Relaxed structures: Ta on CdZnTe2(001)

The contact is strained to fit the semiconductor's face, in one or more orientations, and the learned potential PET-MAD chose the terminations. DFT then relaxed each cell, with the semiconductor's middle held.

A periodic cell with two interfaces (Cd12Ta48Te29Zn12), relaxed in r2SCAN:
101
Lattice="4.4678 4.4678 0 -8.9355 4.4678 0 -0.1262 0.6266 41.6329" pbc="T T T"
Te -6.702 4.468 0
Te -2.234 4.468 0
Te 2.234 4.468 0
Cd -2.234 2.234 1.724
Cd -6.702 6.702 1.724
Cd -2.234 6.702 1.724
Te 0 2.234 3.447
Te -4.468 6.702 3.447
Te 0 6.702 3.447
Zn -4.468 4.468 4.912
Zn 0 4.468 4.912
Zn -4.468 8.936 4.912
Te -6.702 4.468 6.376
Te -2.234 4.468 6.376
Te 2.234 4.468 6.376
Cd -6.669 6.711 8.034
Cd -2.125 6.74 8.11
Cd -2.33 2.278 8.187
Te -4.438 6.244 9.601
Te 0.068 2.148 9.918
Te -0.013 6.373 9.922
Zn -4.547 8.607 10.376
Zn 0.13 6.761 12.526
Zn 0.061 2.409 12.595
Te -2.068 4.37 12.614
Te 2.243 4.583 12.581
Te -3.229 7.84 12.943
Te -5.504 5.606 12.965
Ta -1.561 6.171 14.843
Ta -0.441 0.594 14.859
Ta 1.775 2.812 14.859
Ta -3.834 3.929 14.879
Ta 1.2 5.637 14.937
Ta -1.001 3.365 14.985
Ta -6.611 4.492 15.184
Ta -4.364 6.728 15.178
Ta 0.658 1.715 17.309
Ta -2.135 2.257 17.335
Ta -4.928 2.806 17.307
Ta 2.889 3.944 17.317
Ta 0.109 4.494 17.334
Ta -2.682 5.04 17.318
Ta -3.26 7.844 17.449
Ta -5.482 5.615 17.45
Ta -0.464 0.594 19.729
Ta 1.769 2.825 19.731
Ta -1.012 3.371 19.69
Ta -3.806 3.926 19.72
Ta -6.602 4.495 19.737
Ta 1.212 5.616 19.681
Ta -1.57 6.16 19.721
Ta -4.371 6.726 19.741
Ta 0.651 1.704 22.15
Ta -2.133 2.247 22.101
Ta -4.925 2.816 22.091
Ta 0.105 4.484 22.104
Ta -2.692 5.048 22.093
Ta -5.489 5.617 22.109
Ta -3.255 7.852 22.107
Ta 2.897 3.927 22.151
Ta -3.813 3.928 24.38
Ta -1.569 6.162 24.382
Ta -0.465 0.584 24.502
Ta 1.77 2.814 24.506
Ta -1.019 3.359 24.524
Ta -6.612 4.499 24.508
Ta 1.22 5.595 24.514
Ta -4.37 6.739 24.519
Ta -0.464 7.28 26.65
Ta -2.698 5.055 26.652
Ta 0.633 1.713 26.881
Ta 2.899 3.911 26.861
Ta -5.476 5.603 26.945
Ta -2.126 2.273 26.959
Ta 0.086 4.474 26.956
Ta -3.264 7.823 26.969
Te -3.827 3.953 28.872
Te -1.555 6.131 28.88
Te 1.863 4.988 29.224
Te -7.249 5.109 29.241
Cd -4.991 7.248 29.442
Cd -0.522 2.851 29.505
Cd -2.227 7.396 31.737
Te 0.057 2.9 32.25
Te -4.851 7.27 32.295
Te -4.132 2.83 32.413
Zn -0.18 0.743 33.725
Zn -0.132 5.065 33.771
Zn -4.591 4.98 33.853
Te -6.828 5.094 35.257
Te -2.36 5.094 35.257
Te 2.108 5.094 35.257
Cd -2.36 2.86 36.98
Cd 2.108 2.86 36.98
Cd -2.36 7.328 36.98
Te -4.594 2.86 38.704
Te -0.126 2.86 38.704
Te -4.594 7.328 38.704
Zn -0.126 0.627 40.168
Zn -4.594 5.094 40.168
Zn -0.126 5.094 40.168

A periodic cell with two interfaces (Cd19Ta72Te46Zn20), relaxed in r2SCAN:
157
Lattice="4.4678 8.9355 0 -8.9355 4.4678 0 -2.6215 1.7282 40.1618" pbc="T T T"
Te -6.702 4.468 0
Te -2.234 4.468 0
Te 2.234 4.468 0
Te -2.234 8.935 0
Te 2.234 8.935 0
Cd -2.234 2.234 1.724
Cd -6.702 6.702 1.724
Cd -2.234 6.702 1.724
Cd 2.234 6.702 1.724
Cd -2.234 11.169 1.724
Te 0 2.234 3.447
Te -4.468 6.702 3.447
Te 0 6.702 3.447
Te -4.468 11.169 3.447
Te 0 11.169 3.447
Zn -4.468 4.468 4.912
Zn 0 4.468 4.912
Zn -4.468 8.935 4.912
Zn 0 8.935 4.912
Zn -4.468 13.403 4.912
Te -6.702 4.468 6.376
Te -2.234 4.468 6.376
Te -6.702 8.936 6.376
Te -2.234 8.935 6.376
Te 2.234 8.935 6.376
Cd -2.196 6.701 8.032
Cd -6.785 6.724 8.119
Cd 2.129 6.685 8.088
Cd -2.209 11.194 8.142
Cd -2.197 2.253 8.198
Te -4.441 6.451 9.725
Te -0.09 6.664 9.848
Te 0.019 10.657 9.832
Te -4.534 11.369 9.777
Te 0.033 2.149 10.015
Zn -4.435 8.907 10.055
Zn -0.542 4.457 11.117
Zn -4.017 2.619 12.166
Te -5.7 6.016 13.028
Te 1.721 5.991 12.989
Te -1.233 7.616 13.02
Te 3.135 9.185 12.961
Te -2.605 11.931 12.978
Zn -2.596 4.467 13.133
Te -4.238 9.022 13.086
Zn -0.017 3.03 13.19
Ta -4.887 3.755 14.606
Ta -7.963 5.262 14.579
Ta -0.518 5.323 14.557
Ta -3.464 6.77 14.601
Ta -6.52 8.235 14.569
Ta 0.964 8.305 14.639
Ta -1.942 9.781 14.645
Ta -4.982 11.297 14.579
Ta -2.217 2.281 14.662
Ta -2.738 4.557 16.143
Ta -5.731 6.019 16.135
Ta -8.747 7.511 16.08
Ta -4.247 9.011 16.139
Ta -7.226 10.487 16.12
Ta -2.738 11.994 16.141
Ta -5.74 13.496 16.138
Ta -1.252 7.515 16.17
Ta 0.205 10.496 16.215
Ta -7.973 5.29 17.749
Ta -6.489 8.258 17.743
Ta -2.001 2.311 17.768
Ta -4.994 3.818 17.791
Ta -0.51 5.271 17.76
Ta -3.51 6.772 17.77
Ta 0.985 8.238 17.781
Ta -2.033 9.754 17.8
Ta -4.993 11.243 17.767
Ta -2.745 4.54 19.44
Ta -5.745 6.036 19.419
Ta -8.709 7.518 19.412
Ta -1.276 7.508 19.422
Ta -4.254 9.009 19.4
Ta -7.219 10.481 19.417
Ta -2.775 11.988 19.418
Ta -5.728 13.475 19.439
Ta 0.224 10.497 19.452
Ta -4.993 3.794 21.047
Ta -7.975 5.295 21.03
Ta -0.52 5.273 21.037
Ta -3.504 6.759 21.019
Ta -6.493 8.255 21
Ta 0.966 8.264 21.042
Ta -2.006 9.757 21.022
Ta -5 11.253 21.017
Ta -2.006 2.307 21.066
Ta -2.748 4.527 22.732
Ta -5.732 6.012 22.679
Ta -8.736 7.511 22.699
Ta -1.262 7.505 22.699
Ta -4.249 9.009 22.673
Ta -7.229 10.51 22.686
Ta 0.229 10.508 22.696
Ta -2.761 12.003 22.709
Ta -5.735 13.491 22.726
Ta -7.969 5.271 24.337
Ta -0.533 5.306 24.331
Ta -3.472 6.779 24.299
Ta -6.478 8.264 24.31
Ta -2.027 9.75 24.287
Ta -4.957 11.256 24.291
Ta -2.056 2.291 24.385
Ta -4.971 3.774 24.358
Ta 0.963 8.295 24.351
Ta -5.694 6.036 25.737
Ta -7.178 10.529 25.732
Ta -8.718 7.547 25.803
Ta -4.225 9.014 25.754
Ta -2.767 4.561 25.913
Ta -1.215 7.686 25.945
Ta -2.639 11.902 25.92
Ta -5.755 13.429 25.9
Ta -0.077 10.385 26.097
Te -7.795 5.378 27.43
Te -3.614 6.862 27.443
Te -2.202 2.217 27.462
Te -0.307 5.398 27.47
Te -5.016 11.072 27.503
Cd -1.022 11.941 28.493
Cd -0.688 8.882 28.687
Cd -4.894 12.666 30.049
Cd -9.349 8.576 30.258
Te -6.732 8.44 30.738
Te -2.724 8.453 30.73
Te -3.009 3.986 30.847
Te 1.495 8.445 30.847
Te -6.832 3.924 30.951
Zn -2.652 1.768 32.326
Zn -7.06 6.349 32.345
Zn -2.634 6.31 32.27
Zn -2.597 10.51 32.326
Zn -7.095 10.592 32.319
Te -9.323 6.196 33.786
Te -4.855 6.196 33.786
Te -0.388 6.196 33.786
Te -4.855 10.664 33.786
Te -0.388 10.664 33.786
Cd -4.855 3.962 35.509
Cd -9.323 8.43 35.509
Cd -4.855 8.43 35.509
Cd -0.388 8.43 35.509
Cd -4.855 12.898 35.509
Te -7.089 3.962 37.233
Te -2.622 3.962 37.233
Te -7.089 8.43 37.233
Te -2.622 8.43 37.233
Te -7.089 12.898 37.233
Zn -2.622 1.728 38.697
Zn -7.089 6.196 38.697
Zn -2.622 6.196 38.697
Zn -7.089 10.664 38.697
Zn -2.622 10.664 38.697

A periodic cell with two interfaces (Cd16Ta62Te36Zn16), relaxed in r2SCAN:
130
Lattice="8.9355 0 0 0 8.9355 0 -0.928 -3.2931 40.6253" pbc="T T T"
Te 2.234 0 0
Te 6.702 0 0
Te 2.234 4.468 0
Te 6.702 4.468 0
Cd 2.234 2.234 1.724
Cd 6.702 2.234 1.724
Cd 2.234 6.702 1.724
Cd 6.702 6.702 1.724
Te 0 2.234 3.447
Te 4.468 2.234 3.447
Te 0 6.702 3.447
Te 4.468 6.702 3.447
Zn 0 0 4.912
Zn 4.468 0 4.912
Zn 0 4.468 4.912
Zn 4.468 4.468 4.912
Te 2.234 0 6.376
Te 6.702 0 6.376
Te 2.234 4.468 6.376
Te 6.702 4.468 6.376
Cd 2.395 2.225 8.14
Cd 6.528 2.222 8.131
Cd 2.375 6.699 8.118
Cd 6.582 6.694 8.095
Te -0.013 1.583 9.594
Te -0.007 6.204 9.655
Te 4.503 7.5 9.84
Te 4.47 2.898 9.986
Zn -0.099 3.868 10.813
Zn -0.044 -0.571 11.182
Zn 4.427 0.803 11.857
Zn 4.448 6.029 11.964
Te 2.028 -0.98 12.778
Te 1.697 3.43 12.799
Te 7.202 3.467 12.878
Te 6.935 -1.004 12.984
Ta 4.415 3.39 13.028
Ta 3.031 1.196 14.294
Ta 5.863 1.254 14.335
Ta 5.862 5.605 14.33
Ta 2.996 5.651 14.288
Ta -0.03 1.188 14.351
Ta -0.056 5.648 14.388
Ta 4.802 -1.042 15.606
Ta 1.843 -1.042 15.658
Ta 7.795 -1.05 15.714
Ta 1.91 3.424 15.668
Ta 7.823 3.42 15.731
Ta 4.833 3.427 15.776
Ta 0.859 1.19 16.946
Ta 3.848 1.138 16.988
Ta 6.832 1.182 17.012
Ta 0.847 5.645 16.959
Ta 6.83 5.65 17.018
Ta 3.833 5.702 16.97
Ta -0.124 -1.053 18.371
Ta 2.822 -1.063 18.386
Ta 5.839 -1.061 18.386
Ta -0.116 3.412 18.377
Ta 2.853 3.422 18.372
Ta 5.843 3.416 18.424
Ta 1.833 1.171 19.689
Ta 4.813 1.166 19.713
Ta 7.777 1.166 19.717
Ta 1.822 5.65 19.733
Ta 4.794 5.657 19.734
Ta 7.786 5.654 19.73
Ta 0.849 3.396 21.041
Ta 3.808 -1.052 21.083
Ta 6.781 -1.061 21.083
Ta 0.831 -1.044 21.051
Ta 3.831 3.407 21.069
Ta 6.788 3.409 21.08
Ta -0.197 1.18 22.404
Ta 2.83 1.181 22.386
Ta 5.758 1.176 22.415
Ta -0.191 5.642 22.361
Ta 2.826 5.646 22.423
Ta 5.756 5.643 22.448
Ta 7.74 -1.058 23.761
Ta 1.823 -0.979 23.794
Ta 1.824 3.332 23.791
Ta 7.742 3.409 23.757
Ta 4.806 -1.071 23.879
Ta 4.806 3.424 23.872
Ta 0.832 5.642 24.933
Ta 6.739 1.174 25.043
Ta 3.774 1.174 25.134
Ta 6.729 5.642 25.122
Ta 0.797 1.171 25.171
Ta 3.758 5.643 25.165
Ta -0.221 -1.14 26.402
Ta -0.219 3.488 26.395
Ta 2.634 -1.023 26.481
Ta 2.637 3.377 26.48
Ta 5.627 -1.007 26.62
Ta 5.623 3.359 26.615
Ta 1.242 5.642 27.508
Te 7.708 1.175 27.709
Te 3.84 1.172 27.992
Te 3.949 5.641 28.013
Te 7.394 5.641 27.964
Cd 1.269 -0.923 29.287
Cd 1.272 3.268 29.282
Cd 5.748 -0.973 29.631
Cd 5.75 3.322 29.631
Te 3.442 -1.044 31.326
Te 8.066 -1.027 31.299
Te 3.443 3.39 31.325
Te 8.069 3.376 31.298
Zn 3.536 1.173 32.789
Zn 8.011 1.175 32.797
Zn 3.529 5.641 32.77
Zn 8.019 5.642 32.759
Te 1.306 1.175 34.249
Te 5.774 1.175 34.249
Te 1.306 5.642 34.249
Te 5.774 5.642 34.249
Cd 1.306 -1.059 35.973
Cd 5.774 -1.059 35.973
Cd 1.306 3.408 35.973
Cd 5.774 3.408 35.973
Te 3.54 -1.059 37.696
Te 8.008 -1.059 37.696
Te 3.54 3.408 37.696
Te 8.008 3.408 37.696
Zn 3.54 1.175 39.161
Zn 8.008 1.175 39.161
Zn 3.54 5.642 39.161
Zn 8.008 5.642 39.161

A periodic cell with two interfaces (Cd7Ta33Te18Zn7), relaxed in r2SCAN:
65
Lattice="4.4678 4.4678 0 -4.4678 4.4678 0 0.0172 -2.2012 41.2108" pbc="T T T"
Te -2.234 4.468 0
Te 2.234 4.468 0
Cd -2.234 2.234 1.724
Cd 2.234 2.234 1.724
Te 0 2.234 3.447
Te 0 6.702 3.447
Zn 0 0 4.912
Zn 0 4.468 4.912
Te -2.234 4.468 6.376
Te 2.234 4.468 6.376
Cd -2.126 2.227 8.084
Cd 2.134 2.227 8.085
Te 0.004 6.58 9.83
Te 0.004 2.5 9.87
Zn 0.003 0.098 10.596
Te -2.24 4.505 12.482
Te 2.252 4.506 12.482
Ta 0.007 6.748 12.728
Ta 0.007 0.125 14.416
Ta -2.148 2.277 14.418
Ta 2.163 2.277 14.417
Ta 0.007 4.437 14.423
Ta 0.008 6.75 16.147
Ta 0.008 2.281 16.211
Ta -2.229 4.515 16.255
Ta 2.244 4.515 16.255
Ta 0.008 0.035 17.975
Ta -2.242 2.285 17.955
Ta 2.259 2.284 17.954
Ta 0.008 4.534 17.968
Ta -2.224 4.521 19.714
Ta 2.243 4.52 19.715
Ta 0.01 2.288 19.755
Ta 0.009 6.751 19.753
Ta 0.011 0.05 21.523
Ta -2.228 2.286 21.54
Ta 2.247 2.287 21.545
Ta 0.009 4.523 21.524
Ta 0.008 2.286 23.325
Ta -2.224 4.519 23.324
Ta 2.244 4.521 23.325
Ta 0.012 6.754 23.333
Ta 0.014 0.054 25.09
Ta -2.22 2.285 25.069
Ta 2.241 2.287 25.058
Ta 0.007 4.517 25.09
Ta 0.01 2.284 26.824
Ta -2.224 4.519 26.832
Ta 2.244 4.518 26.817
Ta 0.011 6.751 26.811
Te -2.224 2.269 28.733
Te 2.246 2.302 28.729
Cd 2.25 4.48 31.23
Te 0.351 0.036 31.859
Te -0.318 4.503 31.859
Zn 0.015 2.268 33.342
Zn 0.019 6.736 33.342
Te -2.217 2.267 34.835
Te 2.251 2.267 34.835
Cd -2.217 4.5 36.558
Cd 2.251 4.5 36.558
Te 0.017 0.033 38.282
Te 0.017 4.5 38.282
Zn 0.017 2.267 39.746
Zn 0.017 6.734 39.746
